Relaxed surfaces of In2O3 (Pbcn)

Miller indices refer to the conventional cell with roughly a = 8.0 Å, b = 5.5 Å, c = 5.6 Å. A slab's termination, or an adsorbate's site, needn't be the most stable one. Unless it was free, the lattice is the bulk crystal's, which may come from another functional.

A (100) slab (8 In and 12 O atoms), relaxed in r2SCAN:
20
Lattice="5.5158 0 0 0 5.6111 0 0 0 20.7316" pbc="T T F"
O 4.958 2.111 7.242
O 0.558 4.916 7.242
In 4.242 0.178 7.569
In 1.274 2.984 7.569
O 2.512 1.433 8.227
O 3.003 4.238 8.227
In 4.122 2.681 9.218
In 1.394 5.487 9.218
O 4.893 0.611 9.666
O 0.623 3.417 9.666
O 2.135 0.611 11.066
O 3.381 3.417 11.066
In 1.364 2.681 11.513
In 4.152 5.487 11.513
O 5.27 1.433 12.504
O 0.246 4.238 12.504
In 1.484 0.178 13.163
In 4.032 2.984 13.163
O 2.2 2.111 13.49
O 3.316 4.916 13.49

A (100) slab with OH added as an adsorbate (1 H, 8 In and 13 O atoms, net moment 1 μB), relaxed in r2SCAN with the first 10 atoms held:
22
Lattice="5.5158 0 0 0 5.6111 0 0 0 20.7316" pbc="T T F"
O 4.958 2.111 5.992
O 0.558 4.916 5.992
In 4.242 0.178 6.319
In 1.274 2.984 6.319
O 2.512 1.433 6.977
O 3.003 4.238 6.977
In 4.122 2.681 7.968
In 1.394 5.487 7.968
O 4.893 0.611 8.416
O 0.623 3.417 8.416
O 2.11 0.586 9.831
O 3.403 3.415 9.82
In 4.09 5.418 10.222
In 1.416 2.721 10.256
O 5.219 1.46 10.998
O 0.231 4.236 11.305
In 1.415 0.221 12.023
In 4.091 2.974 12.05
O 2.216 2.14 12.179
O 3.308 4.956 12.286
H 4.394 0.483 13.023
O 5.117 1.163 13.187

A (100) slab with OH added as an adsorbate (1 H, 8 In and 13 O atoms, net moment 1 μB), relaxed in r2SCAN with the first 10 atoms held:
22
Lattice="5.5158 0 0 0 5.6111 0 0 0 20.7316" pbc="T T F"
O 4.958 2.111 5.992
O 0.558 4.916 5.992
In 4.242 0.178 6.319
In 1.274 2.984 6.319
O 2.512 1.433 6.977
O 3.003 4.238 6.977
In 4.122 2.681 7.968
In 1.394 5.487 7.968
O 4.893 0.611 8.416
O 0.623 3.417 8.416
O 2.114 0.59 9.821
O 3.381 3.415 9.811
In 1.391 2.616 10.243
In 4.107 5.515 10.246
O 0.249 4.244 11.128
O 5.274 1.432 11.249
In 4.054 2.977 11.917
In 1.455 0.186 12.084
O 2.218 2.122 12.218
O 3.333 4.931 12.221
H 4.726 5.108 13.18
O 0.119 4.755 13.412

A (100) slab with OH added as an adsorbate (1 H, 8 In and 13 O atoms, net moment 1 μB), relaxed in HSE06+D4 with the first 10 atoms held:
22
Lattice="5.5158 0 0 0 5.6111 0 0 0 20.7316" pbc="T T F"
O 4.958 2.111 5.992
O 0.558 4.916 5.992
In 4.242 0.178 6.319
In 1.274 2.984 6.319
O 2.512 1.433 6.977
O 3.003 4.238 6.977
In 4.122 2.681 7.968
In 1.394 5.487 7.968
O 4.893 0.611 8.416
O 0.623 3.417 8.416
O 2.123 0.594 9.801
O 3.371 3.421 9.785
In 1.382 2.621 10.22
In 4.113 5.511 10.222
O 0.248 4.246 11.118
O 5.27 1.439 11.206
In 4.046 2.972 11.857
In 1.465 0.191 12.022
O 2.227 2.112 12.169
O 3.334 4.922 12.183
H 4.7 5.103 13.086
O 0.103 4.792 13.35

A (100) slab (8 In and 12 O atoms), relaxed in HSE06+D4 with the first 10 atoms held:
20
Lattice="5.5158 0 0 0 5.6111 0 0 0 20.7316" pbc="T T F"
O 4.958 2.111 5.992
O 0.558 4.916 5.992
In 4.242 0.178 6.319
In 1.274 2.984 6.319
O 2.512 1.433 6.977
O 3.003 4.238 6.977
In 4.122 2.681 7.968
In 1.394 5.487 7.968
O 4.893 0.611 8.416
O 0.623 3.417 8.416
O 2.144 0.616 9.788
O 3.372 3.422 9.788
In 1.362 2.683 10.242
In 4.154 5.488 10.242
O 5.27 1.439 11.222
O 0.246 4.245 11.222
In 1.489 0.177 11.858
In 4.027 2.983 11.858
O 2.209 2.098 12.187
O 3.306 4.904 12.187

A (100) slab with OH added as an adsorbate (1 H, 8 In and 13 O atoms, net moment 1 μB), relaxed in HSE06+D4 with the first 10 atoms held:
22
Lattice="5.5158 0 0 0 5.6111 0 0 0 20.7316" pbc="T T F"
O 4.958 2.111 5.992
O 0.558 4.916 5.992
In 4.242 0.178 6.319
In 1.274 2.984 6.319
O 2.512 1.433 6.977
O 3.003 4.238 6.977
In 4.122 2.681 7.968
In 1.394 5.487 7.968
O 4.893 0.611 8.416
O 0.623 3.417 8.416
O 2.114 0.592 9.809
O 3.396 3.427 9.794
In 1.417 2.726 10.235
In 4.09 5.427 10.193
O 5.215 1.469 10.985
O 0.236 4.244 11.27
In 1.425 0.224 11.97
In 4.085 2.989 11.99
O 2.229 2.136 12.131
O 3.311 4.957 12.237
H 4.406 0.468 12.946
O 5.12 1.148 13.126
